Relaxed surfaces of PdMnTeO6 (P312)

Miller indices refer to the conventional cell with roughly a = 5.0 Å, c = 4.6 Å. A slab's termination, or an adsorbate's site, needn't be the most stable one. Unless it was free, the lattice is the bulk crystal's, which may come from another functional.

A (0001) slab (8 Mn, 48 O, 8 Pd and 8 Te atoms), relaxed in r2SCAN+U with the first 22 atoms held:
72
Lattice="5.0434 8.7355 0 -5.0434 8.7355 0 0 0 23.5307" pbc="T T F"
Pd -2.501 4.376 6.333
Pd -2.5 13.109 6.334
O -0.599 4.388 7.126
O 1.543 5.994 7.129
O -0.942 7.023 7.141
O -0.979 10.409 7.138
O 4.065 10.408 7.138
O -3.459 11.468 7.129
O 1.585 11.468 7.129
O -0.597 13.124 7.125
O 1.542 14.73 7.129
O -0.941 15.759 7.141
O -3.142 8.771 7.153
O 1.902 8.77 7.152
Te -0.01 2.88 8.244
Mn -0.026 5.855 8.242
Te -2.512 7.313 8.179
Te 2.532 7.313 8.179
Mn -2.495 10.16 8.189
Mn 2.548 10.16 8.188
Te -0.01 11.616 8.244
Mn -0.026 14.591 8.243
O 0.71 4.373 9.229
O 0.907 7.147 9.238
O 0.711 13.109 9.229
O 0.907 15.883 9.239
O -1.616 5.945 9.259
O 3.428 5.945 9.259
O -1.818 8.76 9.27
O 3.224 8.76 9.271
O -4.101 10.3 9.252
O 0.942 10.3 9.251
O -1.633 11.529 9.269
O 3.41 11.529 9.27
Pd 2.512 4.355 10.533
Pd -5.025 8.746 10.505
Pd 0.018 8.745 10.505
Pd 2.513 13.091 10.533
O -0.889 1.548 11.831
O -0.721 4.39 11.788
O 1.6 5.917 11.789
O -0.862 7.19 11.793
O -3.238 8.733 11.843
O 1.805 8.733 11.843
O -0.889 10.283 11.83
O -3.419 11.511 11.834
O 1.624 11.511 11.834
O -0.721 13.126 11.788
O 1.6 14.652 11.789
O -0.862 15.926 11.793
Te -2.497 7.234 12.8
Te 2.547 7.235 12.8
Te -0.011 2.951 12.881
Mn -0.013 5.8 12.864
Mn -2.493 10.206 12.857
Mn 2.551 10.206 12.857
Te -0.011 11.686 12.881
Mn -0.013 14.535 12.864
O 0.616 4.406 13.901
O -1.534 6.038 13.904
O 0.957 7.065 13.935
O -1.921 8.744 13.948
O 3.122 8.744 13.949
O -1.568 11.393 13.93
O 3.476 11.393 13.93
O 0.616 13.142 13.901
O -1.534 14.773 13.904
O 0.958 15.8 13.935
O -4.044 10.381 13.963
O 0.999 10.381 13.963
Pd -5.039 8.731 14.687
Pd 0.004 8.731 14.687

A (0001) slab with H2O added as an adsorbate (2 H, 8 Mn, 49 O, 8 Pd and 8 Te atoms, net moment 2 μB), relaxed in r2SCAN+U with the first 22 atoms held:
75
Lattice="5.0434 8.7355 0 -5.0434 8.7355 0 0 0 23.5307" pbc="T T F"
Pd -2.501 4.376 6.333
Pd -2.5 13.109 6.334
O -0.599 4.388 7.126
O 1.543 5.994 7.129
O -0.942 7.023 7.141
O -0.979 10.409 7.138
O 4.065 10.408 7.138
O -3.459 11.468 7.129
O 1.585 11.468 7.129
O -0.597 13.124 7.125
O 1.542 14.73 7.129
O -0.941 15.759 7.141
O -3.142 8.771 7.153
O 1.902 8.77 7.152
Te -0.01 2.88 8.244
Mn -0.026 5.855 8.242
Te -2.512 7.313 8.179
Te 2.532 7.313 8.179
Mn -2.495 10.16 8.189
Mn 2.548 10.16 8.188
Te -0.01 11.616 8.244
Mn -0.026 14.591 8.243
O 0.709 4.373 9.231
O 0.908 7.147 9.239
O 0.711 13.108 9.231
O 0.908 15.881 9.24
O -1.616 5.945 9.26
O 3.429 5.945 9.259
O -1.816 8.76 9.269
O 3.226 8.761 9.269
O -4.102 10.3 9.251
O 0.942 10.299 9.251
O -1.634 11.53 9.267
O 3.409 11.531 9.27
Pd 2.515 4.354 10.532
Pd -5.034 8.742 10.504
Pd 0.019 8.746 10.51
Pd 2.511 13.091 10.539
O -0.898 1.555 11.824
O 1.6 2.798 11.833
O -0.732 4.407 11.8
O 1.605 5.906 11.794
O -0.859 7.186 11.8
O -3.251 8.744 11.824
O 1.831 8.716 11.83
O -0.919 10.293 11.807
O 1.613 11.493 11.843
O -0.713 13.12 11.79
O 1.626 14.652 11.809
O -0.844 15.908 11.795
Te 2.568 7.226 12.806
Te -2.493 7.27 12.8
Te -0.03 2.956 12.88
Mn 0.008 5.811 12.864
Mn -2.515 10.217 12.85
Mn 2.547 10.187 12.855
Te -0.028 11.663 12.878
Mn 0.008 14.518 12.87
O 0.598 4.411 13.916
O -1.537 6.044 13.922
O 1.001 7.065 13.929
O 3.145 8.742 13.945
O -1.933 8.76 13.929
O 0.951 10.302 13.931
O -1.589 11.403 13.923
O 3.456 11.394 13.928
O 0.622 13.109 13.904
O -1.512 14.763 13.909
O 0.968 15.791 13.94
O -4.061 10.39 13.957
Pd -5.022 8.725 14.695
Pd 0.069 8.764 14.85
H -1.152 6.676 15.298
O -0.728 7.258 16.022
H 0.017 6.73 16.339

A (0001) slab with H2O added as an adsorbate (2 H, 8 Mn, 49 O, 8 Pd and 8 Te atoms, net moment 2 μB), relaxed in r2SCAN+U with the first 22 atoms held:
75
Lattice="5.0434 8.7355 0 -5.0434 8.7355 0 0 0 23.5307" pbc="T T F"
Pd -0.018 8.745 6.333
Pd 5.026 8.747 6.333
O 0.618 4.397 7.119
O -1.547 6.052 7.105
O 0.942 7.085 7.087
O -1.931 8.761 7.092
O 3.112 8.76 7.091
O -4.05 10.373 7.088
O 0.993 10.373 7.087
O -1.568 11.392 7.108
O 3.477 11.391 7.107
O 0.617 13.132 7.119
O -1.548 14.787 7.105
O 0.941 15.822 7.088
Mn -0.023 5.797 8.142
Mn -0.024 14.533 8.141
Te -0.008 2.947 8.157
Te -2.512 7.247 8.222
Te 2.531 7.247 8.222
Mn -2.499 10.217 8.192
Mn 2.544 10.217 8.191
Te -0.008 11.683 8.157
O -0.893 1.552 9.212
O -0.725 4.396 9.234
O 1.59 5.919 9.224
O -0.874 7.185 9.225
O -3.244 8.737 9.199
O 1.797 8.738 9.196
O -0.895 10.293 9.218
O -3.421 11.524 9.207
O 1.62 11.524 9.207
O -0.729 13.133 9.228
O 1.584 14.659 9.224
O -0.874 15.92 9.223
Pd 2.515 4.372 10.495
Pd 0.013 8.734 10.529
Pd 2.493 13.115 10.49
Pd 0.002 17.464 10.524
O 3.196 8.77 11.75
O 3.361 11.521 11.714
O 0.756 4.34 11.845
O -1.594 5.941 11.78
O 3.439 5.965 11.767
O -4.12 7.143 11.803
O 0.913 7.132 11.804
O -1.823 8.751 11.756
O -4.113 10.308 11.772
O 0.897 10.308 11.788
O -1.68 11.539 11.78
O 0.678 13.11 11.804
Te -0.082 2.871 12.732
Mn 0.001 5.842 12.829
Mn -2.488 10.132 12.815
Mn 2.497 10.159 12.828
Te -0.054 11.637 12.806
Mn -0.036 14.588 12.81
Te -2.498 7.288 12.859
Te 2.541 7.316 12.862
O -0.641 4.361 13.864
O 1.574 5.996 13.911
O -0.933 7.012 13.911
O -3.114 8.762 13.88
O 1.9 8.782 13.878
O -0.998 10.384 13.876
O 4.041 10.409 13.867
O 1.548 11.462 13.907
O -0.651 13.151 13.905
O 1.543 14.728 13.921
O -0.917 15.806 13.879
O -3.51 11.372 14.001
Pd 2.519 13.093 14.729
H -3.818 10.837 14.756
Pd -2.36 13.335 15.031
H 0.777 5.46 16.154
O 1.316 4.678 16.333

A (0001) slab with H2O added as an adsorbate (2 H, 8 Mn, 49 O, 8 Pd and 8 Te atoms, net moment 2 μB), relaxed in r2SCAN+U with the first 22 atoms held:
75
Lattice="5.0434 8.7355 0 -5.0434 8.7355 0 0 0 23.5307" pbc="T T F"
Pd -2.501 4.376 6.333
Pd -2.5 13.109 6.334
O -0.599 4.388 7.126
O 1.543 5.994 7.129
O -0.942 7.023 7.141
O -0.979 10.409 7.138
O 4.065 10.408 7.138
O -3.459 11.468 7.129
O 1.585 11.468 7.129
O -0.597 13.124 7.125
O 1.542 14.73 7.129
O -0.941 15.759 7.141
O -3.142 8.771 7.153
O 1.902 8.77 7.152
Te -0.01 2.88 8.244
Mn -0.026 5.855 8.242
Te -2.512 7.313 8.179
Te 2.532 7.313 8.179
Mn -2.495 10.16 8.189
Mn 2.548 10.16 8.188
Te -0.01 11.616 8.244
Mn -0.026 14.591 8.243
O 0.707 4.373 9.232
O 0.909 7.147 9.24
O 0.708 13.108 9.234
O 0.908 15.882 9.242
O -1.616 5.945 9.26
O 3.428 5.947 9.263
O -1.82 8.76 9.275
O 3.225 8.761 9.271
O -4.102 10.299 9.254
O 0.944 10.301 9.252
O -1.634 11.529 9.27
O 3.41 11.529 9.268
Pd 2.503 4.352 10.535
Pd -5.037 8.744 10.507
Pd 0.029 8.749 10.499
Pd 2.521 13.085 10.533
O -0.699 4.399 11.79
O 1.632 5.926 11.812
O -0.827 7.177 11.766
O 1.821 8.73 11.847
O -0.913 10.268 11.829
O 4.133 10.304 11.812
O -3.427 11.5 11.843
O 1.597 11.509 11.827
O -0.731 13.108 11.79
O 1.602 14.657 11.802
O -0.828 15.919 11.817
O -3.282 8.699 11.878
Te -2.443 7.231 12.761
Te 2.579 7.258 12.829
Mn -0.033 14.492 12.847
Te -0.021 2.941 12.889
Mn 0.028 5.791 12.869
Mn -2.523 10.194 12.88
Mn 2.547 10.212 12.854
Te -0.026 11.65 12.881
O 0.625 4.401 13.906
O -1.524 6.037 13.898
O -1.901 8.722 13.921
O 3.167 8.77 13.938
O -4.102 10.362 13.95
O -1.581 11.379 13.941
O 3.439 11.437 13.908
O 0.599 13.119 13.901
O -1.526 14.746 13.906
O 0.982 7.066 13.951
O 0.991 10.368 13.965
O 0.991 15.739 14.034
Pd 0.006 8.719 14.711
H 1.308 15.199 14.781
Pd 4.868 8.962 15.063
H -3.364 9.875 16.231
O -3.866 9.06 16.374

A (0001) slab with H2O added as an adsorbate (2 H, 8 Mn, 49 O, 8 Pd and 8 Te atoms), relaxed in r2SCAN+U with the first 22 atoms held:
75
Lattice="5.0434 8.7355 0 -5.0434 8.7355 0 0 0 23.5307" pbc="T T F"
Pd -0.018 8.745 6.333
Pd 5.026 8.747 6.333
O 0.618 4.397 7.119
O -1.547 6.052 7.105
O 0.942 7.085 7.087
O -1.931 8.761 7.092
O 3.112 8.76 7.091
O -4.05 10.373 7.088
O 0.993 10.373 7.087
O -1.568 11.392 7.108
O 3.477 11.391 7.107
O 0.617 13.132 7.119
O -1.548 14.787 7.105
O 0.941 15.822 7.088
Mn -0.023 5.797 8.142
Mn -0.024 14.533 8.141
Te -0.008 2.947 8.157
Te -2.512 7.247 8.222
Te 2.531 7.247 8.222
Mn -2.499 10.217 8.192
Mn 2.544 10.217 8.191
Te -0.008 11.683 8.157
O -0.894 1.554 9.214
O -0.73 4.397 9.228
O 1.587 5.922 9.225
O -0.875 7.183 9.226
O -3.246 8.737 9.197
O 1.8 8.738 9.197
O -0.892 10.288 9.211
O -3.422 11.524 9.208
O 1.622 11.525 9.207
O -0.728 13.132 9.23
O 1.587 14.657 9.225
O -0.874 15.921 9.224
Pd 2.506 4.376 10.498
Pd -5.038 8.732 10.523
Pd 0.008 8.734 10.522
Pd 2.509 13.111 10.494
O -1.639 11.517 11.73
O 0.688 4.381 11.793
O -1.621 5.947 11.791
O 3.431 5.964 11.77
O 0.903 7.148 11.805
O -1.827 8.756 11.752
O 3.218 8.763 11.763
O -4.117 10.295 11.765
O 0.929 10.299 11.771
O 3.394 11.538 11.754
O 0.708 13.121 11.801
O 0.901 15.889 11.813
Te -0.026 2.885 12.775
Mn -0.024 5.856 12.813
Mn -2.515 10.167 12.807
Mn 2.538 10.165 12.834
Te -0.026 11.625 12.76
Mn -0.041 14.59 12.81
Te -2.51 7.318 12.86
Te 2.531 7.316 12.863
O 1.578 2.737 13.861
O -0.606 4.383 13.916
O 1.55 5.989 13.903
O -0.947 7.028 13.908
O -3.122 8.791 13.883
O 1.914 8.782 13.884
O -0.975 10.39 13.865
O 4.051 10.42 13.882
O 1.555 11.458 13.899
O -0.649 13.111 13.875
O 1.529 14.747 13.928
O -0.944 15.764 13.903
Pd -2.523 4.369 14.679
Pd 2.493 4.38 14.84
H -1.339 10.978 15.383
O -1.744 11.528 16.114
H -2.479 10.985 16.423

A (0001) slab with NH3 added as an adsorbate (3 H, 8 Mn, 1 N, 48 O, 8 Pd and 8 Te atoms, net moment 2 μB), relaxed in r2SCAN+U with the first 22 atoms held:
76
Lattice="5.0434 8.7355 0 -5.0434 8.7355 0 0 0 23.5307" pbc="T T F"
Pd -2.501 4.376 6.333
Pd -2.5 13.109 6.334
O -0.599 4.388 7.126
O 1.543 5.994 7.129
O -0.942 7.023 7.141
O -0.979 10.409 7.138
O 4.065 10.408 7.138
O -3.459 11.468 7.129
O 1.585 11.468 7.129
O -0.597 13.124 7.125
O 1.542 14.73 7.129
O -0.941 15.759 7.141
O -3.142 8.771 7.153
O 1.902 8.77 7.152
Te -0.01 2.88 8.244
Mn -0.026 5.855 8.242
Te -2.512 7.313 8.179
Te 2.532 7.313 8.179
Mn -2.495 10.16 8.189
Mn 2.548 10.16 8.188
Te -0.01 11.616 8.244
Mn -0.026 14.591 8.243
O 0.709 4.373 9.231
O 0.907 7.146 9.239
O 0.71 13.109 9.23
O 0.908 15.882 9.24
O -1.615 5.946 9.26
O 3.428 5.945 9.26
O -1.816 8.761 9.268
O 3.226 8.76 9.27
O -4.101 10.299 9.251
O 0.941 10.299 9.251
O -1.634 11.532 9.269
O 3.41 11.53 9.268
Pd 2.509 4.358 10.537
Pd -5.025 8.746 10.509
Pd 0.012 8.74 10.505
Pd 2.515 13.089 10.531
O -0.719 4.386 11.793
O 1.616 5.923 11.801
O -0.847 7.177 11.802
O -3.214 8.716 11.823
O 1.795 8.741 11.835
O -0.893 10.286 11.823
O 4.122 10.292 11.81
O -3.431 11.497 11.835
O 1.607 11.529 11.837
O -0.724 13.136 11.789
O 1.608 14.639 11.793
O -0.857 15.922 11.796
Te -2.484 7.225 12.806
Te 2.555 7.261 12.801
Mn -2.5 10.189 12.846
Te -0.027 2.928 12.876
Mn 0.006 5.785 12.872
Mn 2.533 10.211 12.861
Te -0.027 11.69 12.877
Mn 0.001 14.543 12.863
O 0.622 4.373 13.904
O -1.512 6.036 13.917
O 0.97 7.048 13.947
O -4.051 7.063 13.929
O -1.913 8.746 13.946
O 3.113 8.75 13.944
O -4.093 10.305 13.918
O -1.588 11.392 13.923
O 3.461 11.397 13.932
O 0.595 13.143 13.917
O -1.547 14.754 13.896
O 0.986 10.391 13.964
Pd 0.012 8.723 14.662
Pd -4.961 8.779 14.885
H -1.107 15.384 15.468
N -0.63 16.043 16.114
H 0.141 15.551 16.555
H 3.765 7.639 16.82

A (0001) slab with NH3 added as an adsorbate (3 H, 8 Mn, 1 N, 48 O, 8 Pd and 8 Te atoms, net moment 2 μB), relaxed in r2SCAN+U with the first 22 atoms held:
76
Lattice="5.0434 8.7355 0 -5.0434 8.7355 0 0 0 23.5307" pbc="T T F"
Pd -0.018 8.745 6.333
Pd 5.026 8.747 6.333
O 0.618 4.397 7.119
O -1.547 6.052 7.105
O 0.942 7.085 7.087
O -1.931 8.761 7.092
O 3.112 8.76 7.091
O -4.05 10.373 7.088
O 0.993 10.373 7.087
O -1.568 11.392 7.108
O 3.477 11.391 7.107
O 0.617 13.132 7.119
O -1.548 14.787 7.105
O 0.941 15.822 7.088
Mn -0.023 5.797 8.142
Mn -0.024 14.533 8.141
Te -0.008 2.947 8.157
Te -2.512 7.247 8.222
Te 2.531 7.247 8.222
Mn -2.499 10.217 8.192
Mn 2.544 10.217 8.191
Te -0.008 11.683 8.157
O -0.893 1.553 9.214
O -0.729 4.396 9.227
O 1.587 5.921 9.225
O -0.875 7.185 9.226
O -3.245 8.738 9.197
O 1.799 8.738 9.197
O -0.894 10.291 9.214
O -3.422 11.523 9.208
O 1.622 11.524 9.207
O -0.73 13.132 9.228
O 1.586 14.658 9.225
O -0.875 15.919 9.226
Pd 2.502 4.375 10.496
Pd -5.035 8.729 10.522
Pd 0.009 8.738 10.524
Pd 2.51 13.107 10.495
O 0.679 4.364 11.791
O -1.616 5.95 11.785
O 0.909 7.133 11.802
O -1.825 8.768 11.754
O 3.214 8.761 11.758
O -4.12 10.288 11.768
O 0.918 10.31 11.775
O -1.652 11.542 11.752
O 3.384 11.526 11.759
O 0.701 13.127 11.794
O -1.605 14.687 11.78
O 0.909 15.891 11.822
Te -0.035 2.868 12.782
Mn -0.025 5.838 12.799
Mn -2.52 10.176 12.819
Mn 2.523 10.158 12.834
Te -0.032 11.642 12.771
Mn -0.032 14.587 12.828
Te -2.5 7.328 12.859
Te 2.539 7.311 12.852
O 1.546 2.727 13.88
O -0.617 4.378 13.907
O 1.554 5.96 13.895
O -0.934 7.023 13.9
O -3.112 8.791 13.893
O 1.901 8.763 13.88
O -0.976 10.393 13.859
O 4.031 10.409 13.889
O 1.55 11.445 13.911
O -0.591 13.138 13.914
O 1.542 14.761 13.935
O -0.947 15.769 13.909
Pd 2.514 13.103 14.659
Pd 2.432 4.438 14.857
H -1.43 11.038 15.415
N -1.879 11.702 16.074
H -2.637 11.219 16.545
H -1.204 12.024 16.757
